Relaxed surfaces of SrMg9Pt2 (I41/amd)

Miller indices refer to the conventional cell with roughly a = 11.7 Å, c = 7.7 Å. A slab's termination, or an adsorbate's site, needn't be the most stable one. Unless it was free, the lattice is the bulk crystal's, which may come from another functional.

A (101) slab with Mg5Sr3 beyond the crystal's formula (Mg68Pt14Sr10), relaxed in PBEsol:
92
Lattice="9.0818 0 0 -3.1874 17.8818 0 0 0 29.7381" pbc="T T F"
Sr 6.286 6.135 8.203
Mg 2.658 6.265 8.92
Mg 5.423 9.739 8.984
Sr 1.662 2.669 9.382
Sr -0.286 11.356 9.472
Mg 7.302 3.306 10.137
Mg -0.021 5.683 10.116
Mg 5.462 12.616 10.052
Mg -1.562 14.717 10.154
Mg 4.449 4.638 10.536
Mg 7.396 8.26 10.543
Mg 2.649 13.837 10.484
Mg 5.599 17.243 10.46
Mg 4.906 1.625 10.577
Mg -0.26 17.319 10.624
Mg 1.374 8.359 10.673
Mg 3.165 10.704 10.687
Mg 4.423 7.681 10.976
Mg 2.737 16.71 11.136
Pt 6.71 5.798 11.578
Pt 5.876 10.354 11.648
Pt 2.196 5.88 11.668
Pt 5.035 14.807 11.652
Pt 7.293 1.2 11.806
Pt 0.574 14.989 11.823
Mg -1.775 12.849 12.523
Mg 0.894 1.131 12.562
Mg 2.83 3.297 12.603
Mg -0.137 3.954 12.599
Mg -0.58 10.045 12.627
Mg 1.205 12.334 12.587
Mg 5.972 3.374 12.82
Mg -0.12 6.941 12.82
Mg 4.353 12.364 12.812
Mg -1.775 15.919 12.842
Mg 4.461 5.83 13.286
Mg 6.272 8.059 13.266
Mg 2.835 14.774 13.389
Mg 4.667 16.947 13.392
Sr 4.367 0.12 13.963
Sr 2.823 9.068 13.962
Mg 7.775 1.838 14.443
Mg 1.739 5.405 14.411
Mg 6.216 10.798 14.407
Mg 0.082 14.36 14.432
Pt 1.354 2.669 14.869
Pt -0.24 11.61 14.869
Mg 4.014 3.501 15.295
Mg -0.562 8.86 15.306
Mg 2.385 12.423 15.331
Mg -2.219 17.816 15.327
Sr 7.422 5.219 15.775
Sr 5.779 14.152 15.777
Mg 3.934 6.274 16.346
Mg 5.767 8.447 16.349
Mg 2.33 15.162 16.472
Mg 4.14 17.39 16.453
Mg 5.817 1.965 16.918
Mg 1.295 7.302 16.896
Mg 4.248 10.857 16.927
Mg -0.36 16.28 16.918
Mg 2.844 1.384 17.139
Mg -0.122 2.041 17.135
Mg 0.1 13.176 17.111
Mg 1.813 4.208 17.176
Mg 1.295 10.372 17.215
Mg -1.685 10.887 17.151
Pt 4.496 4.139 17.932
Pt -1.054 8.232 17.915
Pt 3.567 8.413 18.086
Pt 2.726 12.867 18.09
Pt -2.676 17.341 18.07
Pt 1.892 17.422 18.16
Mg 5.865 6.511 18.603
Mg 4.178 15.54 18.762
Mg -0.221 5.902 19.114
Mg 5.437 12.517 19.051
Mg -1.855 14.862 19.065
Mg 7.34 0.7 19.203
Mg 6.883 3.714 19.161
Mg 1.205 14.96 19.195
Mg 3.003 5.978 19.278
Mg 5.953 9.384 19.254
Mg 4.487 2.033 19.601
Mg 1.082 8.504 19.584
Mg -0.459 17.537 19.622
Mg 3.14 10.605 19.686
Sr -0.194 11.865 20.266
Sr 1.045 2.67 20.357
Mg 3.178 13.482 20.754
Mg 5.944 16.955 20.818
Sr 2.316 17.086 21.535

A (101) slab with Mg3Sr3 beyond the crystal's formula (Mg66Pt14Sr10), relaxed in PBEsol:
90
Lattice="9.0818 0 0 -3.1874 17.8818 0 0 0 29.7381" pbc="T T F"
Sr 6.181 6.009 8.249
Mg 2.537 6.225 8.938
Sr 1.6 2.638 9.405
Sr -0.088 11.51 9.538
Mg 7.252 3.249 10.13
Mg -0.135 5.698 10.094
Mg 5.551 12.433 10.123
Mg -1.677 14.685 10.111
Mg 4.337 4.595 10.528
Mg 7.257 8.415 10.474
Mg 2.728 13.746 10.451
Mg 5.568 17.223 10.483
Mg 4.851 1.591 10.612
Mg 3.325 10.55 10.577
Mg -0.257 17.22 10.595
Mg 1.298 8.358 10.701
Mg 4.393 7.699 10.945
Mg 2.714 16.654 11.106
Pt 6.576 5.863 11.438
Pt 5.029 14.752 11.633
Pt 2.07 5.818 11.666
Pt 0.528 14.804 11.716
Pt 7.247 1.164 11.837
Pt 5.786 10.289 11.768
Mg -1.737 12.848 12.549
Mg 0.884 1.09 12.568
Mg 2.808 3.271 12.627
Mg -0.118 3.925 12.584
Mg -0.634 10.019 12.636
Mg 1.238 12.252 12.613
Mg 5.975 3.42 12.797
Mg -0.225 6.909 12.792
Mg 4.336 12.33 12.825
Mg -1.765 15.888 12.804
Mg 4.369 5.823 13.239
Mg 6.217 8.014 13.301
Mg 2.8 14.738 13.325
Mg 4.66 16.895 13.41
Sr 4.409 0.15 13.941
Sr 2.803 9.07 13.954
Mg 7.765 1.83 14.436
Mg 1.681 5.425 14.425
Mg 6.2 10.783 14.418
Mg 0.105 14.381 14.413
Pt 1.354 2.669 14.869
Pt -0.24 11.61 14.869
Mg 4.024 3.509 15.302
Mg -0.585 8.84 15.326
Mg 2.401 12.438 15.321
Mg -2.162 17.796 15.313
Sr 7.38 5.189 15.798
Sr 5.799 14.151 15.785
Mg 3.941 6.326 16.328
Mg 5.801 8.483 16.413
Mg 2.385 15.207 16.438
Mg 4.233 17.398 16.499
Mg 5.814 1.919 16.941
Mg 1.285 7.333 16.934
Mg 4.266 10.891 16.914
Mg -0.255 16.311 16.946
Mg -0.101 2.067 17.111
Mg -1.718 10.968 17.125
Mg 0.153 13.202 17.102
Mg 2.825 1.414 17.155
Mg 1.823 4.249 17.17
Mg 1.257 10.373 17.189
Pt 4.542 4.175 17.901
Pt -1.008 8.417 18.022
Pt 2.816 12.932 17.97
Pt 3.572 8.469 18.105
Pt -2.551 17.403 18.072
Pt 2.025 17.357 18.3
Mg 5.888 6.567 18.632
Mg 4.209 15.522 18.794
Mg -1.778 14.863 19.038
Mg 6.938 3.748 19.126
Mg -0.223 6.001 19.143
Mg 7.452 0.744 19.21
Mg 5.277 12.67 19.161
Mg 3.033 5.998 19.255
Mg 5.874 9.475 19.288
Mg 1.344 14.805 19.264
Mg 4.537 2.09 19.608
Mg 1.197 8.536 19.627
Mg 3.051 10.788 19.615
Mg -0.345 17.523 19.644
Sr -0.392 11.711 20.2
Sr 1.107 2.701 20.333
Mg -3.017 16.996 20.8
Sr 2.421 17.212 21.49

A (101) slab with Mg3Sr beyond the crystal's formula (Mg66Pt14Sr8), relaxed in PBEsol:
88
Lattice="9.0818 0 0 -3.1874 17.8818 0 0 0 27.218" pbc="T T F"
Mg 5.63 3.478 7.812
Sr 1.693 17.862 8.115
Sr 3.108 8.873 8.238
Mg 2.93 3.016 8.89
Mg -0.325 9.64 8.909
Mg 1.465 11.975 8.856
Mg 1.456 0.457 9.008
Mg 7.844 2.072 9.192
Mg 5.95 11.041 9.182
Mg 1.24 5.559 9.278
Mg 6.43 7.891 9.287
Mg -0.371 14.496 9.256
Mg 2.893 14.532 9.3
Mg 4.384 5.734 9.389
Mg 4.82 16.812 9.366
Mg 7.458 5.09 9.837
Mg 5.823 13.946 9.844
Pt 5.349 3.273 10.437
Pt -0.837 12.001 10.422
Pt 3.701 12.095 10.413
Pt -0.243 7.459 10.537
Pt 0.857 3.052 10.599
Pt -1.935 16.245 10.634
Mg 0.861 16.339 11.25
Mg 5.999 0.665 11.31
Mg 2.469 7.354 11.332
Mg 4.399 9.541 11.333
Mg 1.427 10.207 11.306
Mg 3.062 1.34 11.396
Mg 1.45 13.234 11.539
Mg 0.033 0.629 11.615
Mg 3.083 4.321 11.607
Mg -1.585 9.592 11.576
Mg 7.588 3.113 12.021
Mg 5.961 12.017 12.024
Mg 0.345 5.293 12.149
Mg -1.246 14.149 12.164
Sr 5.995 6.425 12.727
Sr 4.417 15.353 12.731
Mg 3.286 11.667 13.134
Mg 4.906 2.75 13.213
Mg 0.307 8.102 13.161
Mg -1.265 17.018 13.175
Pt 4.541 0 13.609
Pt 2.947 8.941 13.609
Mg 7.16 0.864 14.043
Mg 0.989 15.132 14.005
Mg 2.609 6.215 14.084
Mg 5.588 9.78 14.057
Sr 1.478 2.529 14.487
Sr -0.1 11.457 14.491
Mg 7.141 3.732 15.054
Mg 5.549 12.589 15.069
Mg -0.067 5.865 15.194
Mg -1.694 14.769 15.197
Mg 7.48 8.29 15.642
Mg 2.812 13.561 15.611
Mg 5.862 17.253 15.603
Mg 4.444 4.648 15.679
Mg 2.832 16.542 15.822
Mg 4.467 7.675 15.913
Mg 1.495 8.341 15.885
Mg 3.425 10.528 15.886
Mg -0.104 17.217 15.908
Mg 5.033 1.543 15.968
Pt 7.83 1.637 16.584
Pt 5.037 14.83 16.619
Pt 6.138 10.422 16.681
Pt 2.194 5.787 16.805
Pt 6.731 5.881 16.796
Pt 0.546 14.609 16.781
Mg 0.071 3.936 17.374
Mg -1.564 12.792 17.381
Mg 1.511 12.148 17.829
Mg 1.075 1.07 17.852
Mg 3.002 3.35 17.918
Mg -0.535 9.991 17.931
Mg 4.655 12.323 17.94
Mg 6.265 3.386 17.962
Mg -0.055 6.841 18.036
Mg -1.949 15.81 18.026
Mg 4.439 17.425 18.21
Mg 6.22 8.242 18.309
Mg 2.964 14.866 18.328
Mg 4.43 5.907 18.362
Sr 2.787 9.009 18.98
Sr 4.201 0.02 19.103
Mg 0.264 14.404 19.406

A (101) slab with Mg12Pt2 beyond the crystal's formula (Mg66Pt14Sr6), relaxed in PBEsol:
86
Lattice="9.0818 0 0 -3.1874 17.8818 0 0 0 26.5519" pbc="T T F"
Sr 1.323 17.679 7.953
Mg 3.191 8.597 8.317
Mg 1.175 0.892 8.501
Mg 3.065 3.114 8.499
Mg 0.026 9.469 8.746
Mg 7.418 2.159 8.827
Mg 2.053 11.701 8.789
Mg 1.174 5.709 8.858
Mg 6.353 8.006 8.949
Mg -0.121 14.357 8.911
Mg 4.418 5.692 8.978
Mg 6.141 11.275 8.951
Mg 3.014 14.613 8.959
Mg 4.856 16.945 8.991
Mg 7.372 5.037 9.451
Mg 6.047 14.25 9.503
Pt 0.654 3.187 9.975
Pt 5.25 3.259 10.102
Pt -1.582 16.567 10.066
Pt -0.513 11.929 10.152
Pt -0.477 7.346 10.28
Pt 4.076 12.554 10.309
Mg 3.031 1.232 10.896
Mg 4.345 9.77 10.925
Mg 6.007 0.667 10.995
Mg 2.394 7.438 10.995
Mg 1.016 16.292 11.025
Mg 0.052 0.728 11.21
Mg 2.948 4.298 11.173
Mg -1.583 9.609 11.211
Mg 1.387 10.254 11.314
Mg 1.61 13.277 11.274
Mg 7.53 3.124 11.715
Mg 0.28 5.266 11.748
Mg -1.076 14.319 11.735
Mg 6.252 12.15 11.796
Sr 5.928 6.398 12.29
Sr 4.445 15.322 12.387
Mg 4.816 2.739 12.776
Mg -1.266 17.061 12.795
Mg 0.217 8.044 12.887
Mg 3.441 11.765 12.889
Pt 4.541 0 13.276
Pt 2.947 8.941 13.276
Mg 2.453 6.117 13.663
Mg 5.678 9.838 13.665
Mg 7.161 0.821 13.756
Mg 1.078 15.143 13.776
Sr 1.449 2.56 14.164
Sr -0.033 11.484 14.262
Mg 6.971 3.563 14.817
Mg -0.357 5.732 14.756
Mg 5.614 12.616 14.804
Mg -1.635 14.758 14.837
Mg 4.508 7.628 15.237
Mg 4.284 4.605 15.278
Mg 7.477 8.273 15.341
Mg 5.843 17.154 15.342
Mg 2.947 13.584 15.379
Mg 4.879 1.59 15.526
Mg 1.55 8.112 15.627
Mg 3.501 10.444 15.557
Mg -0.112 17.215 15.557
Mg 2.864 16.65 15.656
Pt 1.818 5.328 16.243
Pt 6.371 10.536 16.271
Pt 6.408 5.953 16.399
Pt 7.476 1.315 16.486
Pt 0.644 14.623 16.45
Pt 5.24 14.694 16.577
Mg -0.153 3.632 17.049
Mg -1.477 12.845 17.101
Mg 1.038 0.936 17.56
Mg 2.88 3.269 17.593
Mg 6.016 3.524 17.641
Mg -0.247 6.607 17.601
Mg -0.458 9.875 17.603
Mg 1.476 12.19 17.574
Mg 4.721 12.173 17.694
Mg -1.523 15.723 17.725
Mg 3.841 6.181 17.763
Mg 5.869 8.413 17.806
Mg 2.83 14.768 18.052
Mg 4.719 16.989 18.051
Mg 2.704 9.285 18.235
Sr 4.571 0.203 18.599

A (101) slab with Mg10Pt2 beyond the crystal's formula (Mg64Pt14Sr6), relaxed in PBEsol:
84
Lattice="9.0818 0 0 -3.1874 17.8818 0 0 0 26.5519" pbc="T T F"
Sr 1.411 17.734 7.958
Mg 1.216 0.834 8.493
Mg 3.07 3.084 8.492
Mg 7.473 2.132 8.823
Mg -0.098 9.551 8.796
Mg 1.92 11.848 8.821
Mg 1.181 5.593 8.887
Mg -0.155 14.408 8.926
Mg 6.163 11.283 8.997
Mg 3.003 14.641 9.015
Mg 4.881 16.92 8.98
Mg 4.493 5.608 9.05
Mg 6.39 7.937 9.076
Mg 7.404 5.027 9.461
Mg 6.009 14.218 9.531
Pt 0.692 3.129 10.008
Pt 5.268 3.164 10.079
Pt -1.612 16.536 10.097
Pt -0.534 11.957 10.178
Pt -0.353 7.369 10.258
Pt 4.022 12.487 10.305
Mg 3.036 1.226 10.896
Mg 2.432 7.462 10.863
Mg 4.341 9.761 10.881
Mg 6.03 0.625 11.002
Mg 0.993 16.292 11.027
Mg 0.049 0.698 11.212
Mg 2.976 4.277 11.187
Mg -1.588 9.593 11.303
Mg 1.389 10.27 11.302
Mg 1.604 13.305 11.346
Mg 7.542 3.111 11.705
Mg 0.297 5.259 11.749
Mg 6.208 12.141 11.817
Mg -1.1 14.303 11.76
Sr 5.949 6.415 12.31
Sr 4.438 15.315 12.412
Mg 4.839 2.714 12.762
Mg -1.272 17.057 12.803
Mg 0.295 8.046 12.864
Mg 3.407 11.722 12.92
Pt 4.541 0 13.276
Pt 2.947 8.941 13.276
Mg 2.487 6.16 13.632
Mg 7.166 0.825 13.749
Mg 5.599 9.836 13.688
Mg 1.056 15.167 13.789
Sr 1.456 2.567 14.14
Sr -0.054 11.467 14.242
Mg -0.313 5.74 14.735
Mg 6.994 3.578 14.792
Mg 5.597 12.623 14.803
Mg -1.647 14.771 14.847
Mg 4.29 4.577 15.206
Mg 4.506 7.612 15.249
Mg 7.483 8.289 15.249
Mg 5.846 17.184 15.34
Mg 2.919 13.604 15.364
Mg 4.902 1.59 15.525
Mg -0.135 17.257 15.55
Mg 1.554 8.121 15.671
Mg 3.462 10.419 15.689
Mg 2.858 16.656 15.656
Pt 1.873 5.395 16.247
Pt 6.248 10.513 16.293
Pt 6.428 5.925 16.374
Pt 7.507 1.346 16.455
Pt 0.626 14.718 16.473
Pt 5.202 14.753 16.544
Mg -0.115 3.663 17.021
Mg -1.51 12.854 17.091
Mg 2.892 3.241 17.536
Mg -0.495 9.945 17.476
Mg 1.402 12.274 17.502
Mg 1.014 0.962 17.572
Mg 6.05 3.474 17.626
Mg -0.269 6.599 17.555
Mg 3.974 6.033 17.731
Mg 4.714 12.288 17.664
Mg -1.578 15.75 17.729
Mg 5.993 8.331 17.756
Mg 2.824 14.798 18.06
Mg 4.678 17.047 18.059
Sr 4.483 0.148 18.594
